Relaxed structures: amorphous SiO2/HfO2 with an oxide layer of 50% In and 50% W

Each slab has the added oxide between SiO2 below and HfO2 above. Learned potentials melted, quenched and relaxed it. DFT then relaxed only its middle, for up to 12 steps.

A slab (Hf24In4O114Si24W4), relaxed in r2SCAN:
170
Lattice="10.5 0 0 0 10.5 0 0 0 30" pbc="T T F"
O 9.98 6.447 5.187
O 8.835 9.25 5.208
O 1.002 4.284 5.533
O 8.344 1.584 5.615
Si 9.176 7.733 5.826
O 8.813 4.104 5.929
O 4.013 0.08 5.989
O 3.7 4.014 5.951
Si 10.143 5.045 6.028
O 7.734 7.048 6.018
O 5.351 8.254 5.982
Si 8.335 0.041 6.137
O 2.123 1.965 6.054
O 6.27 3.27 6.199
Si 7.845 2.907 6.45
Si 2.203 3.553 6.359
O 1.362 9.98 6.413
O 6.756 10.362 6.476
Si 2.582 0.539 6.641
O 5.545 5.747 6.569
Si 5.262 9.753 6.605
Si 6.294 7.138 6.699
Si 5.084 4.227 6.767
O 10.095 8.07 7.122
O 9.394 0.018 7.392
Si 0.196 9.522 7.478
O 10.331 5.324 7.63
O 1.98 3.914 7.947
O 7.871 2.614 8.065
O 2.798 0.661 8.241
O 6.611 7.559 8.246
O 4.989 9.603 8.192
O 4.756 4.007 8.337
Si 0.583 4.335 8.677
O 10.26 2.956 8.849
O 0.914 9.46 8.927
Si 5.908 8.693 9.177
Si 8.827 2.424 9.368
O 2.263 7.184 9.491
Si 2.077 0.012 9.558
O 6.639 4.955 9.838
O 8.812 0.909 9.929
Si 5.228 4.21 9.875
O 6.914 9.596 10.028
O 0.307 5.107 10.105
In 0.31 7.314 10.114
O 4.888 7.848 10.081
Si 3.317 7.939 10.425
O 1.428 1.155 10.468
O 2.986 9.549 10.481
O 8.676 3.435 10.646
O 4.097 5.122 10.621
O 5.202 2.797 10.717
O 8.891 7.428 10.864
Si 7.838 0.072 10.966
Si 9.911 4.263 11.332
In 7.473 5.943 11.392
O 7.007 1.236 11.679
O 0.61 3.333 11.789
Si 1.134 1.833 11.926
O 0.796 8.095 11.947
O 3.388 7.24 11.95
Si 5.735 2.102 12.09
Si 4.277 5.796 12.079
O 8.549 9.72 12.106
O 9.249 5.287 12.335
O 5.769 6.17 12.479
O 0.043 1.022 12.746
O 4.754 1.018 12.797
O 2.492 1.97 12.756
Hf 9.484 8.192 12.908
O 3.428 4.913 13.128
O 6.075 3.244 13.186
In 2.139 7.915 13.553
W 3.327 0.827 14.014
O 3.28 9.546 13.972
O 0.074 9.369 14.139
Si -0.001 0.473 14.294
O 0.482 6.787 14.281
O 8.258 7.433 14.326
O 7.283 5.052 14.612
Si 6.222 3.793 14.717
Si 3.34 4.811 14.763
O 1.485 0.964 14.923
O 9.254 1.004 15.1
O 2.831 6.343 15.138
O 4.856 4.478 15.245
O 2.37 3.679 15.326
O 4.08 1.453 15.417
O 6.899 2.773 15.714
W 8.016 6.271 15.765
W 1.039 6.892 16.043
O 1.873 8.492 16.225
O 9.734 7.216 16.449
Hf 8.414 1.962 16.714
Hf 1.706 2.343 16.707
O 8.843 4.992 16.787
O 1.098 5.337 16.937
O 6.758 6.784 16.861
O 10.366 2.434 17.036
O 2.471 0.541 17.516
O 7.473 0.451 17.478
Hf 9.931 5.975 18.349
Hf 1.966 9.193 18.263
O 1.051 7.344 18.382
O 2.131 2.83 18.641
O 8.537 7.752 18.645
O 3.602 8.009 18.645
O 7.96 2.672 18.703
O 0.011 9.796 18.864
O 5.005 2.449 18.956
O 4.559 5.423 19.017
Hf 6.711 1.074 19.2
Hf 3.413 1.224 19.237
In 6.527 6.3 19.197
Hf 2.716 6.23 19.443
O 8.482 5.33 19.485
O 5.072 10.424 19.473
O 0.767 5.14 19.595
W 9.204 8.973 19.771
O 2.622 10.014 19.99
O 7.984 10.229 20.178
Hf 1.334 3.45 20.5
Hf 8.133 3.599 20.51
Hf 4.762 3.835 20.484
Hf 4.405 8.786 20.473
O 6.099 7.761 20.558
O 6.44 4.814 20.742
O 2.94 4.719 20.788
O 9.978 2.717 20.875
O 9.935 7.859 20.921
O 3.017 2.199 20.958
O 6.587 2.258 20.971
O 3.001 7.385 20.996
O 1.201 3.543 22.622
O 4.7 3.542 22.626
O 8.204 3.546 22.628
O 1.206 8.792 22.635
O 4.715 8.796 22.633
O 8.21 8.797 22.638
O 1.206 1.018 22.817
O 4.706 1.02 22.823
O 8.206 1.023 22.829
O 1.206 6.271 22.821
O 4.706 6.272 22.821
O 8.206 6.273 22.828
Hf 2.955 2.137 23.107
Hf 6.455 2.138 23.114
Hf 9.957 2.138 23.111
Hf 2.957 7.388 23.116
Hf 6.457 7.389 23.12
Hf 9.957 7.391 23.121
Hf 1.204 4.801 24.205
Hf 4.702 4.802 24.207
Hf 8.204 4.803 24.212
Hf 1.208 10.056 24.213
Hf 4.707 10.054 24.215
Hf 8.207 10.055 24.219
O 2.954 0.705 24.639
O 6.454 0.705 24.643
O 9.961 0.706 24.64
O 2.953 3.512 24.576
O 6.453 3.512 24.581
O 9.955 3.514 24.58
O 2.955 5.952 24.637
O 6.452 5.951 24.643
O 9.957 5.953 24.641
O 2.959 8.763 24.585
O 6.458 8.765 24.59
O 9.958 8.764 24.593

A slab (Hf24In4O114Si24W4), relaxed in r2SCAN:
170
Lattice="10.5 0 0 0 10.5 0 0 0 30" pbc="T T F"
O 6.786 10.088 5.274
O 1.712 0.873 5.403
O 9.535 0.22 5.479
O 4.285 0.281 5.467
O 4.627 8.132 5.533
O 7.779 2.079 5.833
O 3.583 2.873 5.826
O 4.343 5.45 5.781
O 2.183 6.984 5.849
Si 5.308 9.598 5.885
Si 8.001 0.454 6.012
Si 3.167 1.306 6.035
Si 0.483 0.132 6.214
Si 3.774 6.914 6.245
O 9.868 6.897 6.158
O 8.024 4.979 6.425
O 0.832 9.074 6.487
Si 4.42 4.039 6.609
Si 0.841 7.464 6.637
Si 7.532 3.424 6.757
O 5.934 3.531 6.816
Si 8.569 6.41 7.048
O 7.524 7.674 7.29
O 5.565 9.463 7.482
O 7.997 10.326 7.541
O 3.092 1.121 7.64
O 0.487 0.898 7.661
O 3.866 6.94 7.89
Si 7.041 9.083 8.043
O 8.294 2.97 8.109
O 3.903 4.361 8.123
O 1.005 6.893 8.161
Si 1.804 0.98 8.606
O 9.058 6.115 8.558
Si 3.947 5.738 8.996
Si 10.299 6.864 9.261
O 1.649 2.325 9.485
O 6.979 8.935 9.636
O 2.124 10.228 9.569
Si 8.283 2.998 9.699
O 9.843 8.343 9.738
O 5.347 5.854 9.829
O 2.829 5.841 10.139
O 7.574 1.629 10.237
O 7.463 4.293 10.153
O 9.774 3.142 10.275
O 0.265 6.067 10.569
Si 0.771 2.816 10.738
Si 6.319 5.114 10.915
O 3.79 8.572 10.94
Si 2.535 9.567 11.002
Si 1.669 5.606 11.221
In 5.798 8.367 11.152
Si 10.002 8.917 11.256
O 9.193 10.329 11.349
O 1.516 4.031 11.47
O 1.101 8.969 11.526
Si 7.902 0.772 11.562
O 6.989 6.424 11.645
O 0.714 1.669 11.858
O 5.645 4.174 12.013
O 2.883 0.21 12.126
O 6.574 10.479 12.162
O 9.342 7.945 12.36
O 1.882 6.355 12.631
O 8.203 1.897 12.721
Si 1.773 1.083 12.909
O 6.491 8.261 13.237
Hf 8.072 6.854 13.318
In 6.81 3.261 13.417
O 2.625 2.205 13.736
Si 6.665 9.829 13.76
O 0.816 0.277 13.932
O 8.15 4.77 13.868
O 10.18 5.955 14.136
Si 1.233 6.574 14.104
O 10.291 3.165 14.329
O 8.131 10.092 14.325
In 9.385 1.274 14.437
O 5.131 2.913 14.491
O 1.072 8.113 14.512
Si 9.585 4.516 14.729
O 5.441 10.272 14.703
O 2.053 5.752 15.19
W 3.699 2.236 15.26
O 7.531 6.896 15.291
O 2.943 0.46 15.604
O 7.843 2.456 15.578
Hf 1.37 9.674 15.624
O 10.286 0.471 16.183
O 2.985 3.504 16.198
O 9.438 4.619 16.391
O 4.685 5.937 16.416
O 6.776 4.672 16.538
O 3.03 8.616 16.534
W 6.338 6.65 16.631
O 5.782 8.338 16.616
Hf 4.659 9.952 16.609
O 4.778 1.55 16.708
Hf 2.728 5.5 17.013
W 7.841 3.395 17.151
O 1.119 6.772 17.614
O 0.797 9.493 17.705
O 9.226 2.112 17.831
W 10.268 0.635 18.078
O 7.192 6.751 18.198
O 6.284 10.396 18.233
O 1.628 4.346 18.273
O 6.704 2.666 18.379
Hf 10.329 5.32 18.434
Hf 2.319 8.345 18.403
O 3.586 10.18 18.527
O 3.423 6.66 18.637
Hf 5.035 1.659 18.722
O 8.479 4.374 18.701
O 1.091 1.494 18.835
O 3.78 3.047 19.149
O 9.143 10.295 19.197
O 9.576 6.641 19.625
Hf 7.21 10.345 20.021
Hf 2.035 3.231 20.066
O 0.028 3.843 20.142
Hf 7.646 6.698 20.219
O 5.618 6.389 20.327
O 5.376 0.73 20.491
Hf 8.695 3.337 20.606
Hf 3.774 6.509 20.633
O 2.756 8.385 20.567
In 3.477 10.396 20.668
O 7.856 1.559 20.932
O 7.373 8.572 20.922
O 2.546 4.967 21.023
O 2.285 1.509 21.108
O 7.665 4.9 21.138
O 3.674 3.243 22.746
O 8.925 3.239 22.743
O 3.675 6.742 22.745
O 8.924 6.738 22.743
O 3.674 10.24 22.745
O 8.923 10.237 22.744
O 1.146 3.239 22.942
O 6.396 3.238 22.94
O 1.146 6.74 22.94
O 6.395 6.738 22.939
O 1.146 10.241 22.941
O 6.395 10.239 22.939
Hf 2.258 1.49 23.229
Hf 7.508 1.488 23.225
Hf 2.259 4.992 23.229
Hf 7.509 4.989 23.226
Hf 2.26 8.491 23.228
Hf 7.508 8.489 23.226
Hf 4.923 3.239 24.331
Hf 10.171 3.238 24.329
Hf 4.922 6.738 24.329
Hf 10.171 6.738 24.329
Hf 4.922 10.238 24.33
Hf 10.172 10.237 24.33
O 3.625 1.492 24.703
O 8.874 1.491 24.701
O 3.625 4.995 24.705
O 8.875 4.99 24.702
O 3.625 8.491 24.704
O 6.068 8.488 24.749
O 8.874 8.489 24.701
O 0.817 1.488 24.753
O 6.067 1.488 24.752
O 0.815 4.989 24.751
O 6.067 4.987 24.751
O 0.817 8.489 24.753

A slab (Hf24In4O114Si24W4), relaxed in r2SCAN:
170
Lattice="10.5 0 0 0 10.5 0 0 0 30" pbc="T T F"
O 10.209 9.089 5.463
O 5.078 9.391 5.528
O 7.659 10.104 5.454
O 9.969 1.146 5.551
O 5.818 1.536 5.568
O 4.571 6.675 5.644
O 2.568 8.235 5.664
O 1.618 2.688 5.814
Si 6.171 0 6.029
O 4.926 4.071 6.015
Si 9.177 10.267 5.984
O 2.42 5.132 6.055
Si 4.148 8.184 6.118
O 7.561 3.459 6.203
Si 1.2 8.951 6.178
O 1.77 10.483 6.189
Si 0.911 1.338 6.32
Si 6.017 2.934 6.407
Si 4.015 5.354 6.433
Si 1.333 4.062 6.648
O 10.188 4.301 6.655
Si 8.727 3.839 7.292
O 0.701 8.116 7.482
O 9.097 10.41 7.624
O 6.209 0.022 7.659
O 4.386 8.223 7.74
O 0.667 1.459 7.919
O 5.759 2.565 7.978
O 4.184 5.686 8.041
O 1.819 3.884 8.17
O 8.077 5.046 8.153
O 8.884 2.545 8.265
Si 9.695 1.157 8.51
Si 5.887 1.155 8.769
Si 4.749 7.035 8.801
O 6.361 6.863 9.011
Si 0.97 7.788 9.016
O 1.788 6.37 9.118
Si 1.48 4.801 9.437
Si 7.181 5.574 9.48
O 4.555 0.928 9.66
O 10.012 7.484 9.657
O 10.379 4.811 9.752
O 7.086 1.034 9.876
O 1.73 8.874 9.946
O 9.913 0.691 9.994
O 4.197 6.889 10.312
O 6.005 4.895 10.459
Si 9.821 6.13 10.511
O 2.208 4.082 10.648
O 8.221 5.982 10.685
O 7.078 9.039 10.967
Si 7.141 0.105 11.22
Si 4.279 0.94 11.258
Si 4.96 5.851 11.351
Si 1.958 9.27 11.54
Si 10.023 0.691 11.585
O 3.166 10.361 11.582
O 3.832 2.37 11.802
O 0.101 6.263 11.905
Si 2.955 3.701 12.016
O 0.576 10.042 12.018
O 8.488 0.432 12.078
O 5.724 0.571 12.056
O 10.459 2.16 12.088
O 3.967 4.934 12.233
O 5.543 6.835 12.502
O 2.378 8.073 12.497
In 7.353 7.815 12.565
O 1.89 3.499 13.217
Si 0.338 3.045 13.399
Si 10.098 5.993 13.428
O 9.899 4.363 13.534
O 8.824 6.943 13.647
In 3.837 7.646 13.857
O 6.822 8.976 14.209
In 5.746 0.348 14.396
O 7.661 1.402 14.437
O 0.754 6.366 14.519
O 0.066 2.03 14.657
O 4.158 9.428 14.906
O 4.662 2.128 14.964
O 9.314 9.687 15.002
W 9.147 0.914 15.239
O 3.964 6.155 15.177
O 7.06 6.18 15.491
Hf 7.706 8.044 15.833
Hf 5.424 5.79 16.406
W 0.577 6.354 16.396
O 9.445 7.02 16.414
O 6.032 0.377 16.506
O 0.82 4.629 16.738
W 4.495 2.386 16.763
O 5.745 7.848 16.796
O 8.816 1.035 16.937
O 5.908 3.791 16.863
O 1.825 7.506 16.922
Hf 4.463 9.498 16.958
O 3.571 0.834 17.125
O 3.185 3.492 17.163
O 7.92 9.05 17.593
Hf 7.14 0.557 18.292
O 5.375 2.054 18.537
O 5.448 5.774 18.548
O 3.282 8.79 18.473
O 0.385 6.227 18.578
O 7.901 2.42 18.747
O 0.356 2.615 18.702
O 8.032 5.818 18.674
O 0.681 9.026 18.695
O 5.651 9.634 18.736
Hf 1.557 4.165 18.779
O 2.792 6.007 18.785
Hf 6.954 4.15 19.002
In 6.956 7.688 18.953
W 1.834 7.655 19.118
O 8.528 0.28 19.762
O 3.226 3.845 19.957
Hf 9.552 2.23 20.089
O 3.18 0.573 20.203
Hf 4.29 5.796 20.197
Hf 9.514 5.891 20.192
Hf 9.888 9.418 20.221
Hf 4.315 2.124 20.301
O 8.615 7.79 20.279
Hf 4.337 9.47 20.278
O 8.521 4.103 20.419
O 5.712 4.164 20.624
O 0.592 4.437 20.574
O 5.627 7.553 20.605
O 3.066 7.691 20.577
O 0.626 7.541 20.674
O 5.732 0.636 20.752
O 0.327 0.655 20.754
O 4.577 2.385 22.328
O 9.826 2.383 22.324
O 4.58 5.884 22.327
O 9.831 5.886 22.327
O 4.58 9.387 22.329
O 9.829 9.388 22.327
O 1.855 2.385 22.526
O 7.105 2.384 22.524
O 1.858 5.883 22.525
O 7.107 5.884 22.522
O 1.857 9.385 22.525
O 7.106 9.385 22.531
Hf 0.744 0.634 22.81
Hf 5.994 0.634 22.814
Hf 0.744 4.135 22.811
Hf 5.993 4.134 22.811
Hf 0.746 7.634 22.811
Hf 5.995 7.634 22.812
Hf 3.329 2.384 23.915
Hf 8.581 2.383 23.912
Hf 3.332 5.883 23.914
Hf 8.58 5.883 23.912
Hf 3.331 9.385 23.914
Hf 8.584 9.383 23.915
O 2.186 0.635 24.337
O 4.627 0.636 24.286
O 7.438 0.636 24.339
O 9.879 0.635 24.284
O 2.185 4.135 24.34
O 4.627 4.133 24.284
O 7.435 4.134 24.335
O 9.876 4.134 24.282
O 2.187 7.635 24.336
O 4.628 7.633 24.285
O 7.437 7.632 24.338
O 9.878 7.636 24.283

A slab (Hf24In4O114Si24W4), relaxed in r2SCAN:
170
Lattice="10.5 0 0 0 10.5 0 0 0 30" pbc="T T F"
O 7.376 3.233 5.034
O 6.539 0.26 5.442
Si 7.037 1.801 5.819
O 9.09 5.178 5.934
O 6.461 5.6 5.988
Si 7.638 4.477 6.074
O 8.537 1.467 6.346
O 4.227 7.091 6.447
O 10.352 9.984 6.403
O 6.605 8.215 6.506
O 0.634 2.072 6.627
O 5.668 2.308 6.559
O 10.481 7.232 6.662
Si 6.073 9.755 6.658
Si 5.798 6.813 6.817
O 4.453 9.65 6.795
Si 9.944 0.983 6.933
O 2.06 8.692 6.929
O 3.15 3.108 7.024
O 0.946 4.693 7.035
Si 10.15 5.696 7.059
Si 0.469 8.68 7.179
Si 3.575 8.362 7.265
Si 1.544 3.213 7.365
O 7.687 3.846 7.573
Si 4.573 2.698 7.684
O 6.627 10.364 8.074
O 5.784 6.479 8.424
O 9.738 0.863 8.534
O 4.537 1.378 8.64
O 5.279 3.87 8.599
O 9.519 5.755 8.552
O 0.088 8.867 8.761
O 3.736 7.984 8.854
O 1.504 2.949 8.952
Si 6.876 3.673 8.957
Si 5.978 0.838 9.206
O 6.984 2.123 9.438
Si 4.747 6.912 9.569
Si 10.382 10.297 9.623
Si 8.713 5.778 9.938
O 7.41 4.807 9.952
O 4.038 5.582 10.156
O 1.114 0.733 10.292
O 8.425 7.321 10.269
Si 1.536 2.324 10.427
O 5.736 0.175 10.654
O 5.596 7.592 10.703
O 3.011 3.015 10.89
O 9.496 9.721 10.863
O 9.598 5.137 11.104
O 1.751 5.309 11.12
Si 3.224 4.653 11.155
O 0.567 3.048 11.546
Si 8.775 8.373 11.458
Si 0.435 4.671 11.809
Si 5.106 0.124 12.16
Si 5.976 7.965 12.225
O 7.396 8.773 12.169
O 3.738 0.926 12.331
O 9.676 7.582 12.556
O 4.867 9.09 12.602
O 3.877 4.569 12.662
O 6.055 6.689 13.144
O 6.162 0.738 13.289
O 6.749 3.651 13.326
O 0.427 5.358 13.291
In 3.595 2.638 13.361
Si 9.803 6.476 13.741
O 9.587 3.221 14.056
O 8.5 5.577 14.134
O 1.776 2.223 14.265
In 4.883 5.568 14.322
W 7.849 3.869 14.636
Si 0.341 2.697 14.917
O 3.976 7.422 14.915
O 4.793 2.253 15.042
O 10.235 7.288 15.049
W 5.888 0.816 15.144
O 7.63 1.897 15.15
O 6.225 9.399 15.152
O 3.208 4.609 15.355
O 4.133 10.418 15.443
O 10.44 1.275 15.567
O 6.292 4.671 15.624
In 2.125 0.537 15.691
O 1.246 9.225 16.048
O 0.672 3.864 16.052
W 4.905 8.398 16.061
O 9.057 9.527 16.066
Si 10.265 8.467 16.15
O 8.437 3.963 16.581
Hf 8.749 0.82 16.725
O 5.979 7.212 16.74
W 2.129 4.843 16.779
O 2.152 6.587 16.831
O 6.61 0.707 16.91
O 3.768 8.798 17.45
O 2.325 1.562 17.465
O 10.406 7.852 17.626
Hf 6.598 4.662 17.724
O 10.014 1.969 17.949
O 5.438 3.008 17.916
O 3.233 4.288 18.034
Hf 1.841 8.3 18.001
Hf 9.493 3.945 18.353
O 0.833 4.876 18.523
Hf 3.656 2.341 18.583
O 8.334 5.672 18.724
O 8.368 0.242 18.801
O 5.295 5.616 18.81
In 6.683 1.536 19.003
O 7.662 3.319 19.044
O 1.248 10.016 19.036
O 4.757 0.776 19.265
Hf 0.649 1.48 19.534
O 1.876 7.569 19.817
O 2.272 2.66 20.034
O 7.342 8.247 20.093
O 10.27 3.175 20.198
O 4.53 8.079 20.221
Hf 4.843 6.211 20.546
Hf 8.437 6.619 20.465
Hf 1.263 4.58 20.568
Hf 8.399 9.782 20.591
Hf 4.775 9.879 20.74
O 9.801 8.28 20.786
Hf 1.154 9.062 20.845
O 6.644 0.315 21.122
O 10.283 0.357 21.064
O 3.069 5.438 21.137
O 10.191 5.682 21.159
O 6.7 5.859 21.224
O 2.946 10.412 21.202
O 1.363 4.29 22.834
O 4.857 4.29 22.833
O 8.36 4.295 22.828
O 1.357 9.541 22.831
O 4.866 9.542 22.829
O 8.356 9.543 22.831
O 1.359 1.566 23.031
O 4.862 1.566 23.024
O 8.36 1.571 23.015
O 1.362 6.815 23.026
O 4.86 6.817 23.022
O 8.359 6.818 23.024
Hf 3.109 0.453 23.314
Hf 6.612 0.45 23.313
Hf 10.107 0.453 23.315
Hf 3.11 5.701 23.319
Hf 6.609 5.702 23.314
Hf 10.109 5.704 23.314
Hf 1.359 3.039 24.418
Hf 4.862 3.035 24.416
Hf 8.36 3.037 24.41
Hf 1.36 8.287 24.414
Hf 4.861 8.287 24.414
Hf 8.359 8.287 24.415
O 3.111 1.888 24.841
O 6.614 1.886 24.838
O 10.105 1.889 24.841
O 3.109 4.329 24.792
O 6.608 4.328 24.784
O 10.108 4.33 24.785
O 3.111 7.139 24.842
O 6.608 7.136 24.841
O 10.109 7.139 24.84
O 3.11 9.58 24.783
O 6.609 9.579 24.789
O 10.104 9.58 24.786

A slab (Hf24In4O114Si24W4), relaxed in r2SCAN:
170
Lattice="10.5 0 0 0 10.5 0 0 0 30" pbc="T T F"
O 6.931 1.698 5.223
O 7.755 9.486 5.447
O 6.355 4.455 5.452
O 8.863 3.273 5.572
O 6.727 7.056 5.722
O 9.401 7.14 5.81
Si 7.271 3.165 5.867
Si 6.895 0.259 6.024
O 5.298 10.439 6.027
O 0.881 2.665 6.06
O 4.234 6.1 6.137
Si 8.002 7.991 6.109
Si 5.842 5.8 6.268
O 1.516 6.285 6.276
O 3.029 1.208 6.645
Si 10.006 3.238 6.709
O 3.01 3.944 6.667
Si 10.464 6.344 6.816
Si 2.876 5.554 6.861
Si 2.219 2.569 6.979
Si 4.367 0.51 7.23
O 10.113 4.796 7.155
O 7.133 3.147 7.48
O 7.339 0.576 7.583
O 8.03 8.326 7.693
O 6.109 5.636 7.855
O 9.803 2.257 8.028
O 5.075 1.674 8.133
O 10.271 7.116 8.24
O 4.183 9.731 8.192
Si 6.678 1.872 8.35
O 2.779 5.827 8.46
O 1.797 2.549 8.559
Si 8.895 7.682 8.898
O 5.753 7.856 9.186
Si 0.35 2.334 9.289
Si 6.431 6.388 9.259
O 8.037 6.452 9.472
Si 4.519 8.842 9.509
O 7.026 2.105 9.876
Si 2.718 6.342 9.972
O 3.293 7.881 10.013
O 9.081 8.806 10.026
O 10.22 3.534 10.19
O 0.546 1.094 10.333
O 1.167 6.255 10.416
O 5.995 5.671 10.617
O 4.973 9.88 10.67
O 3.511 5.315 10.949
Si 6.693 2.538 11.398
O 5.359 3.429 11.62
Si 4.943 5.01 11.645
Si 9.175 8.843 11.638
Si 9.607 3.604 11.695
Si 0.237 0.929 11.941
O 8.004 3.369 11.867
Si 0.495 6.309 11.873
Si 5.237 0.003 12.132
O 10.238 7.712 12.052
O 9.546 10.349 12.061
O 6.42 1.119 12.153
O 10.003 5.08 12.224
O 7.793 8.526 12.411
O 10.297 2.381 12.508
O 3.893 0.635 12.731
O 1.394 0.386 12.898
O 1.751 6.321 12.893
O 4.997 5.575 13.165
O 5.636 9.339 13.198
O 2.88 8.762 13.389
Si 2.751 10.4 13.621
Si 2.11 7.467 13.954
W 7.155 8.856 14.202
O 0.719 7.953 14.575
O 8.924 8.906 14.678
O 6.711 7.28 14.878
Hf 4.942 6.235 15.061
O 2.957 6.68 15.092
O 2.885 0.231 15.171
O 10.156 3.674 15.31
O 6.681 10.088 15.44
O 9.508 6.329 15.967
W 10.116 8.155 16.066
O 0.238 10.094 16.148
O 4.43 4.856 16.288
W 9.952 4.685 16.657
O 8.636 1.302 16.781
O 4.554 7.396 16.882
In 6.61 0.788 17.129
In 3.124 0.874 17.05
O 1.257 4.927 17.087
O 1.033 7.808 17.146
O 1.213 1.943 17.166
Hf 3.034 5.963 17.217
O 8.782 8.528 17.249
W 10.257 0.845 17.323
O 4.884 1.889 17.329
O 8.417 3.943 17.298
O 3.071 9.849 18.568
O 6.611 9.808 18.65
O 10.263 10.122 18.708
O 3.2 4.483 18.794
In 4.845 8.432 18.756
O 10.14 4.536 18.925
O 6.778 1.91 19.045
O 10.014 2.042 19.016
O 3.027 7.08 18.977
O 3.004 1.977 19.15
O 6.492 4.41 19.065
O 6.631 7.205 19.063
Hf 4.885 3.171 19.237
In 1.383 8.479 19.235
Hf 1.381 3.329 19.307
Hf 8.281 3.407 19.332
O 10.017 7.389 19.252
Hf 8.227 8.397 19.262
Hf 3.143 0.509 20.549
Hf 6.58 0.535 20.544
O 4.845 9.926 20.538
Hf 10.1 0.694 20.619
Hf 3.163 5.861 20.631
Hf 6.496 5.862 20.581
Hf 10.119 5.931 20.592
O 8.379 9.971 20.578
O 1.401 4.713 20.718
O 1.357 10.032 20.701
O 4.764 4.607 20.796
O 8.357 4.78 20.766
O 4.91 1.951 20.929
O 8.385 2.013 21.033
O 1.224 2.082 20.984
O 4.811 7.156 21.02
O 8.275 7.251 21.046
O 1.384 7.206 21.058
O 3.088 0.84 22.685
O 6.591 0.841 22.685
O 10.086 0.834 22.682
O 3.083 6.089 22.683
O 6.589 6.091 22.68
O 10.092 6.084 22.681
O 3.089 3.365 22.874
O 6.588 3.367 22.871
O 10.088 3.36 22.877
O 3.089 8.615 22.875
O 6.588 8.617 22.872
O 10.09 8.611 22.874
Hf 1.339 2.246 23.166
Hf 4.838 2.25 23.166
Hf 8.337 2.247 23.167
Hf 1.338 7.495 23.167
Hf 4.837 7.501 23.164
Hf 8.337 7.498 23.162
Hf 3.088 4.833 24.265
Hf 6.588 4.834 24.262
Hf 10.088 4.832 24.265
Hf 3.089 10.082 24.267
Hf 6.589 10.083 24.265
Hf 10.088 10.081 24.265
O 1.336 0.872 24.637
O 4.839 0.874 24.637
O 8.339 0.874 24.641
O 1.336 6.122 24.642
O 4.837 6.125 24.633
O 8.338 6.125 24.633
O 1.34 3.681 24.692
O 4.839 3.684 24.692
O 8.335 3.684 24.692
O 1.339 8.931 24.693
O 4.839 8.933 24.693
O 8.337 8.932 24.689
